Relaxed structures: Pm-3n Nb3Ge(100) on P6/mmm NdGa2(0001)

3 cells of Nb3Ge(100) on 5 of NdGa2(0001), with [011] along [1-100]; the film is strained by +1.0% and −2.9% in the plane and +0.9% along its normal. The learned potential PET-MAD placed the film on the substrate, for up to three pairs of terminations. DFT then relaxed up to 6 Å on each side of the interface, with the rest of the substrate held and the rest of the film rigid, and the same atoms of each slab alone.

The interface (30 Ga, 15 Ge, 45 Nb and 15 Nd atoms), relaxed in r2SCAN+rVV10:
105
Lattice="0 7.33 0 -10.58 -3.665 0 0 0 38.4" pbc="T T F"
Nd -10.578 -3.664 7.237
Nd -8.462 0.001 7.237
Nd -4.23 0.001 7.237
Nd -6.346 3.666 7.237
Nd -2.114 3.666 7.237
Ga -8.46 -2.446 9.191
Ga -10.576 -1.225 9.216
Ga -6.344 -1.225 9.216
Ga -10.576 1.219 9.191
Ga -6.344 1.219 9.191
Ga -2.112 1.219 9.191
Ga -8.46 2.44 9.216
Ga -4.228 2.44 9.216
Ga -4.229 4.884 9.191
Ga -2.112 6.105 9.216
Nd -8.456 0 11.539
Nd -4.223 0 11.539
Nd -10.572 3.665 11.539
Nd -6.34 3.665 11.539
Nd -2.107 3.665 11.539
Ga -8.464 -2.443 13.757
Ga -6.348 -1.222 13.757
Ga -6.348 1.222 13.757
Ga -2.116 1.222 13.757
Ga -8.464 2.443 13.757
Ga -4.232 2.443 13.757
Ga 0 2.443 13.757
Ga -4.232 4.887 13.757
Ga 0 4.887 13.757
Ga -2.116 6.108 13.757
Nd -2.097 3.723 15.636
Nd -4.41 0.007 15.793
Nd -10.305 3.563 15.981
Nd -8.571 -0.104 16.059
Nd -6.252 3.784 16.052
Ga -2.137 1.317 17.06
Ga -2.146 6.142 17.141
Ga -7.65 2.001 18.239
Ga -0.172 1.943 18.381
Ga -4.141 5.509 18.37
Ga -8.377 -2.732 18.498
Ga -6.588 -0.832 18.468
Ga -0.884 4.695 18.634
Ga -4.956 1.178 18.696
Ga -3.091 3.026 18.667
Nb -9.094 0.079 19.488
Nb -2.225 0.145 19.479
Nb -5.786 3.746 19.451
Nb -10.094 -2.602 20.924
Nb -4.803 -0.751 20.901
Nb -6.642 1.039 20.912
Nb -8.311 2.901 20.935
Nb -1.26 2.878 20.917
Nb -3.043 4.728 20.924
Ge -7.436 -1.694 21.026
Ge -0.356 5.665 20.997
Ge -3.938 1.976 21.066
Nb -9.227 0.114 22.112
Nb -2.154 0.138 22.108
Nb -5.699 3.813 22.091
Nb -8.349 -2.606 23.498
Nb -6.568 -0.787 23.502
Nb -4.822 1.051 23.496
Ge -7.448 1.969 23.488
Ge -0.402 1.962 23.495
Nb -10.083 2.874 23.507
Nb -3.036 2.891 23.49
Nb -1.286 4.724 23.469
Ge -3.932 5.635 23.477
Nb -9.218 0.139 24.785
Nb -2.171 0.132 24.771
Nb -5.688 3.802 24.784
Nb -10.113 -2.621 26.065
Ge -7.456 -1.699 26.062
Nb -4.8 -0.772 26.062
Nb -6.586 1.044 26.065
Ge -3.929 1.966 26.062
Nb -8.327 2.893 26.062
Nb -1.274 2.893 26.062
Nb -3.059 4.709 26.065
Ge -0.403 5.631 26.062
Nb -9.222 0.133 27.375
Nb -2.168 0.133 27.375
Nb -5.695 3.798 27.375
Nb -8.328 -2.623 28.63
Nb -6.587 -0.769 28.633
Nb -4.801 1.042 28.63
Ge -7.461 1.965 28.573
Ge -0.408 1.965 28.573
Nb -10.113 2.896 28.633
Nb -3.06 2.896 28.633
Nb -1.275 4.707 28.63
Ge -3.935 5.63 28.573
Nb -9.225 0.138 30.072
Nb -2.172 0.138 30.072
Nb -5.699 3.803 30.072
Nb -10.131 -2.574 31.076
Ge -7.459 -1.694 31.076
Nb -4.789 -0.827 31.074
Nb -6.604 1.091 31.076
Ge -3.932 1.971 31.076
Nb -8.316 2.838 31.074
Nb -1.263 2.838 31.074
Nb -3.078 4.756 31.076
Ge -0.406 5.637 31.076

The strained slab of Pm-3n Nb3Ge(100) alone (15 Ge and 45 Nb atoms), relaxed in r2SCAN+rVV10:
60
Lattice="0 7.33 0 -10.58 -3.665 0 0 0 25.6" pbc="T T F"
Nb -9.2 0.155 7.119
Nb -2.147 0.155 7.119
Nb -5.673 3.82 7.119
Ge -7.436 -1.677 8.309
Ge -3.909 1.988 8.309
Ge -0.382 5.654 8.309
Nb -10.128 -2.584 8.404
Nb -4.744 -0.769 8.403
Nb -6.601 1.081 8.404
Nb -8.27 2.896 8.403
Nb -1.217 2.896 8.403
Nb -3.074 4.746 8.404
Nb -9.199 0.156 9.552
Nb -2.146 0.156 9.552
Nb -5.672 3.821 9.552
Nb -8.327 -2.6 10.895
Nb -6.544 -0.753 10.896
Nb -4.801 1.065 10.895
Ge -7.435 1.989 10.939
Ge -0.382 1.989 10.939
Nb -10.07 2.912 10.896
Nb -3.017 2.912 10.896
Nb -1.274 4.73 10.895
Ge -3.908 5.654 10.939
Nb -9.199 0.156 12.198
Nb -2.145 0.156 12.198
Nb -5.672 3.821 12.198
Nb -10.092 -2.599 13.485
Ge -7.435 -1.677 13.482
Nb -4.779 -0.751 13.482
Nb -6.565 1.066 13.485
Ge -3.909 1.988 13.482
Nb -8.306 2.914 13.482
Nb -1.253 2.914 13.482
Nb -3.038 4.731 13.485
Ge -0.382 5.653 13.482
Nb -9.201 0.154 14.795
Nb -2.147 0.154 14.795
Nb -5.674 3.819 14.795
Nb -8.307 -2.602 16.05
Nb -4.78 1.063 16.05
Ge -7.44 1.986 15.993
Ge -0.387 1.986 15.993
Nb -1.254 4.728 16.05
Ge -3.914 5.651 15.993
Nb -6.566 -0.748 16.053
Nb -10.092 2.917 16.053
Nb -3.039 2.917 16.053
Nb -9.204 0.16 17.492
Nb -2.151 0.16 17.492
Nb -5.678 3.825 17.492
Nb -10.11 -2.553 18.495
Ge -7.438 -1.672 18.495
Nb -4.769 -0.805 18.494
Nb -6.583 1.112 18.495
Ge -3.911 1.993 18.495
Nb -8.295 2.86 18.494
Nb -1.242 2.86 18.494
Nb -3.057 4.777 18.495
Ge -0.385 5.658 18.495

The interface (30 Ga, 15 Ge, 45 Nb and 15 Nd atoms), relaxed in r2SCAN+rVV10:
105
Lattice="0 7.33 0 -10.58 -3.665 0 0 0 38.4" pbc="T T F"
Nd -10.578 -3.664 6.893
Nd -8.462 0.001 6.893
Nd -4.23 0.001 6.893
Nd -6.346 3.666 6.893
Nd -2.114 3.666 6.893
Ga -8.46 -2.446 8.847
Ga -10.576 1.219 8.847
Ga -6.344 1.219 8.847
Ga -2.112 1.219 8.847
Ga -4.229 4.884 8.847
Ga -10.576 -1.225 8.872
Ga -6.344 -1.225 8.872
Ga -8.46 2.44 8.872
Ga -4.228 2.44 8.872
Ga -2.112 6.105 8.872
Nd -8.456 0 11.195
Nd -4.223 0 11.195
Nd -10.572 3.665 11.195
Nd -6.34 3.665 11.195
Nd -2.107 3.665 11.195
Ga -8.464 -2.443 13.412
Ga -6.348 -1.222 13.412
Ga -6.348 1.222 13.412
Ga -2.116 1.222 13.412
Ga -8.464 2.443 13.412
Ga -4.232 2.443 13.412
Ga 0 2.443 13.412
Ga -4.232 4.887 13.412
Ga 0 4.887 13.412
Ga -2.116 6.108 13.412
Nd -8.423 -0.017 15.518
Nd 0 0.069 15.484
Nd -2.214 3.637 15.529
Nd -6.343 3.624 15.624
Nd -4.206 0.036 15.656
Ga -0.168 4.914 17.155
Ga -8.6 2.402 17.335
Ga -6.377 -1.184 17.446
Ga -1.965 1.262 17.426
Ga -10.422 -1.138 17.53
Ga -4.255 4.902 17.513
Ga -4.196 2.404 17.841
Ga -8.452 -2.501 17.939
Ga -6.411 1.31 17.963
Ga -2.117 6.137 18.156
Nb -4.639 -0.817 19.793
Nb -9.96 1.01 19.764
Nb -6.349 4.62 19.819
Nb -8.17 2.814 19.946
Nb -1.173 2.842 19.854
Ge -7.318 0.05 20.048
Nb -2.853 0.972 19.971
Ge -0.225 0.052 20.093
Ge -3.748 3.756 20.068
Nb -9.103 -1.738 20.855
Nb -5.517 1.889 20.892
Nb -1.98 5.566 20.985
Nb -6.426 -0.848 22.401
Nb -8.171 0.988 22.44
Ge -0.234 3.738 22.408
Ge -7.288 3.76 22.437
Nb -4.634 4.669 22.432
Ge -3.773 0.062 22.455
Nb -1.099 0.997 22.453
Nb -9.939 2.822 22.463
Nb -2.891 2.819 22.467
Nb -9.053 -1.756 23.652
Nb -5.538 1.904 23.658
Nb -1.998 5.569 23.682
Nb -4.639 -0.847 24.987
Ge -7.295 0.074 24.988
Ge -0.242 0.074 24.988
Nb -9.95 0.997 24.99
Nb -2.897 0.997 24.99
Nb -8.165 2.818 24.987
Nb -1.112 2.818 24.987
Ge -3.768 3.739 24.988
Nb -6.423 4.662 24.99
Nb -9.058 -1.758 26.295
Nb -5.532 1.907 26.295
Nb -2.005 5.572 26.295
Ge -3.769 0.073 27.508
Ge -7.295 3.738 27.508
Ge -0.242 3.738 27.508
Nb -6.419 -0.851 27.59
Nb -8.173 0.999 27.588
Nb -1.119 0.999 27.588
Nb -9.946 2.814 27.59
Nb -2.893 2.814 27.59
Nb -4.646 4.664 27.588
Nb -9.057 -1.762 28.948
Nb -5.53 1.902 28.948
Nb -2.003 5.567 28.948
Nb -4.604 -0.822 30.093
Ge -7.299 0.075 30.139
Ge -0.246 0.075 30.139
Nb -9.989 0.974 30.105
Nb -2.936 0.974 30.105
Nb -8.131 2.843 30.093
Nb -1.078 2.843 30.093
Ge -3.772 3.74 30.139
Nb -6.463 4.639 30.105
Nb -9.06 -1.758 31.368
Nb -5.534 1.908 31.368
Nb -2.007 5.572 31.368

The strained slab of Pm-3n Nb3Ge(100) alone (15 Ge and 45 Nb atoms), relaxed in r2SCAN+rVV10:
60
Lattice="0 7.33 0 -10.58 -3.665 0 0 0 25.6" pbc="T T F"
Ge -7.345 0.124 7.035
Ge -0.291 0.124 7.035
Ge -3.818 3.789 7.035
Nb -4.67 -0.756 7.105
Nb -10.019 1.004 7.105
Nb -2.966 1.004 7.105
Nb -8.197 2.909 7.105
Nb -1.143 2.909 7.105
Nb -6.492 4.67 7.105
Nb -9.108 -1.708 8.077
Nb -5.582 1.957 8.077
Nb -2.055 5.622 8.077
Nb -6.481 -0.804 9.551
Ge -3.818 0.124 9.6
Nb -8.207 1.051 9.551
Nb -1.154 1.052 9.551
Nb -10.008 2.861 9.551
Nb -2.954 2.861 9.551
Ge -7.344 3.789 9.6
Ge -0.291 3.789 9.6
Nb -4.681 4.716 9.551
Nb -9.108 -1.709 10.817
Nb -5.581 1.956 10.817
Nb -2.054 5.621 10.817
Nb -4.689 -0.798 12.115
Ge -7.345 0.123 12.116
Ge -0.292 0.123 12.116
Nb -10 1.046 12.118
Nb -2.947 1.046 12.118
Nb -8.216 2.867 12.115
Nb -1.162 2.867 12.115
Ge -3.819 3.788 12.116
Nb -6.474 4.711 12.118
Nb -9.109 -1.709 13.422
Nb -5.582 1.956 13.422
Nb -2.055 5.621 13.422
Ge -3.819 0.122 14.636
Ge -7.346 3.787 14.636
Ge -0.292 3.787 14.636
Nb -6.469 -0.802 14.718
Nb -8.223 1.048 14.716
Nb -1.17 1.048 14.716
Nb -9.996 2.863 14.718
Nb -2.943 2.863 14.718
Nb -4.696 4.713 14.716
Nb -9.107 -1.714 16.076
Nb -5.58 1.951 16.076
Nb -2.054 5.616 16.076
Nb -4.655 -0.773 17.221
Nb -10.04 1.023 17.233
Nb -2.986 1.023 17.233
Nb -8.181 2.892 17.221
Nb -1.128 2.892 17.221
Nb -6.513 4.688 17.233
Ge -7.349 0.124 17.267
Ge -0.296 0.124 17.267
Ge -3.822 3.789 17.267
Nb -9.111 -1.709 18.496
Nb -5.584 1.956 18.496
Nb -2.057 5.621 18.496

The interface (30 Ga, 15 Ge, 45 Nb and 15 Nd atoms), relaxed in r2SCAN+rVV10:
105
Lattice="0 7.33 0 -10.58 -3.665 0 0 0 38.4" pbc="T T F"
Ga -8.461 -2.453 7.189
Ga -10.578 -1.232 7.189
Ga -6.346 -1.232 7.189
Ga -10.577 1.212 7.189
Ga -6.345 1.212 7.189
Ga -2.113 1.212 7.189
Ga -8.462 2.433 7.189
Ga -4.23 2.433 7.189
Ga -4.229 4.877 7.189
Ga -2.114 6.098 7.189
Nd -8.457 -0.002 9.137
Nd -4.225 -0.002 9.137
Nd -10.573 3.663 9.137
Nd -6.341 3.663 9.137
Nd -2.109 3.663 9.137
Ga -8.464 -2.443 11.364
Ga -6.348 -1.222 11.364
Ga -6.348 1.222 11.364
Ga -2.116 1.222 11.364
Ga -8.464 2.443 11.364
Ga -4.232 2.443 11.364
Ga 0 2.443 11.364
Ga -4.232 4.887 11.364
Ga 0 4.887 11.364
Ga -2.116 6.108 11.364
Nd -8.478 -0.004 13.45
Nd -6.35 3.661 13.433
Nd -4.216 0.009 13.453
Nd -0.006 0.003 13.466
Nd -2.107 3.656 13.463
Ga -8.475 -2.448 15.523
Ga -6.352 1.218 15.55
Ga -4.223 2.451 15.549
Ga -4.225 4.924 15.539
Ga -6.344 -1.209 15.593
Ga -8.472 2.402 15.606
Ga -0.011 4.869 15.575
Ga -2.096 6.122 15.592
Ga -2.104 1.237 15.692
Ga -0.011 2.435 15.719
Nd -6.351 3.677 17.526
Nd -4.217 0.166 17.716
Nd -8.457 -0.227 17.753
Nd -10.432 3.526 17.762
Nd -2.297 3.86 17.77
Nb -1.231 1.777 19.543
Nb -8.132 2.047 19.578
Nb -4.784 5.37 19.583
Ge -6.487 0.017 20.683
Nb -7.404 4.565 20.716
Nb -0.211 4.623 20.72
Nb -2.143 6.406 20.717
Nb -5.578 2.799 20.785
Ge -10.058 3.665 20.837
Ge -2.9 3.696 20.828
Nb -9.205 -0.956 20.896
Nb -3.775 0.977 20.881
Nb -8.256 1.802 22.015
Nb -1.192 1.852 22.017
Nb -4.72 5.548 22.006
Nb -9.118 -2.74 23.344
Nb -7.371 -0.904 23.331
Nb -5.601 0.938 23.326
Nb -3.854 2.768 23.338
Ge -6.49 3.687 23.334
Nb -2.071 4.594 23.344
Nb -0.324 6.431 23.345
Ge -10.023 0.026 23.378
Ge -2.948 0.003 23.366
Nb -1.196 1.844 24.643
Nb -8.242 1.853 24.63
Nb -4.721 5.51 24.634
Nb -9.142 -0.909 25.921
Ge -6.486 0.013 25.918
Nb -3.83 0.939 25.918
Nb -5.616 2.756 25.921
Ge -10.012 3.678 25.918
Ge -2.959 3.678 25.918
Nb -7.357 4.604 25.918
Nb -0.303 4.604 25.918
Nb -2.089 6.421 25.921
Nb -8.251 1.844 27.231
Nb -1.198 1.844 27.231
Nb -4.724 5.509 27.231
Ge -10.018 0.011 28.429
Ge -2.964 0.011 28.429
Ge -6.491 3.676 28.429
Nb -9.143 -2.723 28.489
Nb -7.358 -0.912 28.486
Nb -5.616 0.942 28.489
Nb -3.831 2.753 28.486
Nb -2.09 4.607 28.489
Nb -0.304 6.418 28.486
Nb -8.255 1.849 29.928
Nb -1.202 1.849 29.928
Nb -4.728 5.514 29.928
Nb -9.161 -0.863 30.931
Ge -6.489 0.018 30.931
Nb -3.819 0.885 30.93
Nb -5.634 2.802 30.931
Ge -10.015 3.683 30.931
Ge -2.962 3.683 30.931
Nb -7.346 4.55 30.93
Nb -0.292 4.55 30.93
Nb -2.107 6.467 30.931
